Relaxed surfaces of TlRb3I4 (R-3m)

Miller indices refer to the conventional cell with roughly a = 5.1 Å, c = 50.2 Å. A slab's termination, or an adsorbate's site, needn't be the most stable one. Unless it was free, the lattice is the bulk crystal's, which may come from another functional.

A (01-18) slab (12 I, 9 Rb and 3 Tl atoms), relaxed in r2SCAN+rVV10:
24
Lattice="5.1063 0 0 0 20.3998 0 0 0 23.293" pbc="T T F"
I 0 5.113 7.925
Rb 2.553 2.503 7.976
Rb 2.553 7.706 8.035
I 0 20.305 7.985
I 0 15.107 8.134
Rb 2.553 17.701 8.056
I 0 10.258 8.173
Tl 2.553 12.686 8.24
I 2.553 2.562 11.603
Rb 0 5.14 11.566
Tl 0 10.174 11.647
I 2.553 12.614 11.603
Rb 0 20.374 11.647
I 2.553 7.735 11.69
Rb 0 15.209 11.727
I 2.553 17.787 11.69
Tl 2.553 7.663 15.053
I 0 10.09 15.12
Rb 2.553 2.648 15.237
I 0 5.242 15.159
I 0 0.044 15.308
Rb 2.553 12.643 15.258
Rb 2.553 17.846 15.317
I 0 15.236 15.368

A (0 1 -1 11) slab (32 I, 24 Rb and 8 Tl atoms), relaxed in r2SCAN+rVV10:
64
Lattice="10.2126 0 0 2.5532 23.238 0 0 0 28.5709" pbc="T T F"
Tl 10.208 0.245 8.178
I 2.375 2.388 8.373
I 7.834 2.393 8.383
Rb 5.102 4.826 8.676
Rb 10.215 5.031 8.749
I 2.601 7.521 9.046
I 7.61 7.516 9.024
Rb 10.207 10.051 9.436
Rb 5.111 10.086 9.454
I 2.543 12.654 9.788
I 7.669 12.646 9.9
Rb 5.099 15.168 10.353
Rb 10.22 15.177 10.359
I 2.557 17.687 10.856
I 7.656 17.667 10.871
Tl 10.145 20.049 11.278
Tl 5.173 20.05 11.282
I 2.551 22.519 11.435
I 7.663 22.4 11.647
Rb 2.599 1.807 11.906
Rb 7.615 1.809 11.916
I 5.105 4.404 12.287
I 10.214 4.374 12.326
Rb 7.661 6.962 12.635
Rb 2.552 6.959 12.654
I 5.106 9.543 13.04
I 10.213 9.538 13.023
Rb 2.551 12.095 13.376
Rb 7.662 12.064 13.494
I 5.117 14.637 13.976
I 10.202 14.64 13.982
Tl 2.555 17.07 14.26
Tl 7.657 17.063 14.311
I 5.096 19.496 14.595
I 10.223 19.493 14.589
Rb 2.551 22.07 15.076
Rb 7.662 22.039 15.195
I 2.554 1.353 15.531
I 7.659 1.357 15.547
Rb 5.107 3.937 15.917
Rb 10.211 3.933 15.936
I 7.658 6.522 16.245
I 2.554 6.491 16.283
Rb 5.061 9.089 16.665
Rb 10.257 9.086 16.655
I 2.55 11.733 16.924
I 7.662 11.614 17.136
Tl 5.04 14.083 17.289
Tl 10.28 14.085 17.293
I 7.655 16.447 17.715
I 2.557 16.466 17.7
Rb 5.113 18.965 18.218
Rb 10.205 18.956 18.212
I 2.543 21.487 18.671
I 7.669 21.479 18.783
Rb 2.548 0.81 19.117
Rb 7.665 0.844 19.135
I 5.058 3.375 19.525
I 10.262 3.379 19.547
Rb 7.657 5.865 19.822
Rb 2.558 6.069 19.895
I 5.285 8.508 20.198
I 10.038 8.502 20.188
Tl 7.664 10.65 20.393

A (01-15) slab (24 I, 18 Rb and 6 Tl atoms), relaxed in r2SCAN+rVV10:
48
Lattice="10.2126 0 0 2.5532 18.2047 0 0 0 28.0307" pbc="T T F"
Tl 2.554 17.864 8.239
I 4.97 15.814 8.645
I 10.361 15.802 8.606
Rb 7.661 13.384 8.931
Rb 2.561 13.204 9.03
I 5.155 10.739 9.405
I 10.168 10.755 9.432
Rb 2.542 8.244 9.951
Rb 7.672 8.213 9.97
I 5.098 5.71 10.425
I 10.22 5.652 10.422
Rb 2.599 3.161 10.958
Rb 7.61 3.168 10.969
I 10.209 0.64 11.414
I 5.103 0.621 11.502
Tl 5.161 16.436 12.024
Tl 10.155 16.433 12.012
I 2.551 14.074 12.531
I 7.657 14.056 12.472
Rb 5.104 11.524 12.982
Rb 10.212 11.537 12.998
I 2.545 8.972 13.506
I 7.667 8.972 13.521
Rb 5.106 6.417 14.015
Rb 10.213 6.417 14.015
I 2.546 3.861 14.51
I 7.668 3.862 14.525
Rb 5.108 1.31 15.049
Rb 10.213 1.297 15.032
I 10.214 16.964 15.5
I 5.109 16.983 15.558
Tl 2.611 14.605 16.019
Tl 7.604 14.603 16.006
I 5.109 12.213 16.529
I 10.216 12.194 16.616
Rb 2.603 9.665 17.062
Rb 7.614 9.672 17.072
I 5.115 7.123 17.605
I 10.206 7.181 17.609
Rb 2.54 4.621 18.061
Rb 7.671 4.589 18.08
I 5.057 2.094 18.626
I 10.257 2.078 18.598
Rb 10.205 17.835 19.001
Rb 5.105 17.655 19.1
I 2.405 15.236 19.425
I 7.796 15.224 19.386
Tl 10.212 13.175 19.792

A (0001) slab (8 I, 6 Rb and 2 Tl atoms), relaxed in r2SCAN+rVV10:
16
Lattice="5.1063 0 0 0 8.8444 0 0 0 32.546" pbc="T T F"
Tl 0 8.693 8.204
I 2.553 1.295 9.805
I 0 6.062 9.923
Rb 0 2.993 11.889
Rb 2.553 7.345 12.087
I 0 0.051 14.136
I 2.553 4.378 14.126
Rb 2.553 1.474 16.273
Rb 0 5.896 16.273
I 0 2.897 18.41
I 2.553 7.414 18.42
Rb 2.553 4.447 20.459
Rb 0 8.799 20.657
I 0 5.73 22.623
I 2.553 1.653 22.741
Tl 0 3.1 24.342

A (12-38) slab (28 I, 21 Rb and 7 Tl atoms), relaxed in r2SCAN+rVV10:
56
Lattice="13.51 0 0 3.86 17.2324 0 0 0 25.6661" pbc="T T F"
I 3.837 5.056 7.917
I 11.589 9.501 7.932
Rb 6.701 2.836 8.036
Rb 14.43 7.23 7.969
Rb 8.676 11.696 8.014
I 9.595 0.651 8.116
I 5.78 13.93 8.153
Tl 16.332 15.849 8.284
Rb 1.939 2.477 9.528
I 4.853 0.259 9.623
I 12.549 4.699 9.587
Rb 9.711 6.98 9.645
I 6.768 9.102 9.586
Rb 3.932 11.327 9.69
I 14.554 13.5 9.665
Tl 11.642 15.561 9.713
Rb 4.817 6.448 11.12
I 15.435 8.669 11.137
Rb 12.522 10.865 11.15
Rb 10.639 2.115 11.204
I 7.752 4.311 11.18
I 9.604 13.001 11.215
Tl 6.816 15.061 11.166
I 3.847 17.1 11.203
I 12.555 16.656 12.723
Rb 5.808 1.653 12.812
I 2.873 3.799 12.771
Rb 13.51 6.022 12.833
Tl 15.44 14.638 12.833
I 10.637 8.245 12.895
Rb 7.702 10.392 12.854
I 4.815 12.621 12.944
Rb 0.988 1.179 14.516
I 11.585 3.376 14.529
Rb 8.693 5.596 14.546
I 5.758 7.733 14.486
Rb 2.871 9.93 14.462
I 13.523 12.176 14.463
Tl 10.554 14.216 14.5
I 7.766 16.276 14.451
Rb 9.578 0.718 15.976
Rb 3.799 5.065 16.021
I 8.657 11.786 16.043
Tl 5.728 13.716 15.953
I 16.326 15.777 16.001
I 6.742 2.942 16.08
I 14.471 7.345 16.079
Rb 11.571 9.567 16.138
Tl 14.548 13.428 17.383
I 3.915 11.394 17.55
I 11.59 15.347 17.513
Rb 6.809 9.209 17.63
Rb 4.834 0.348 17.652
I 1.921 2.544 17.734
Rb 12.59 4.814 17.697
I 9.673 6.988 17.749
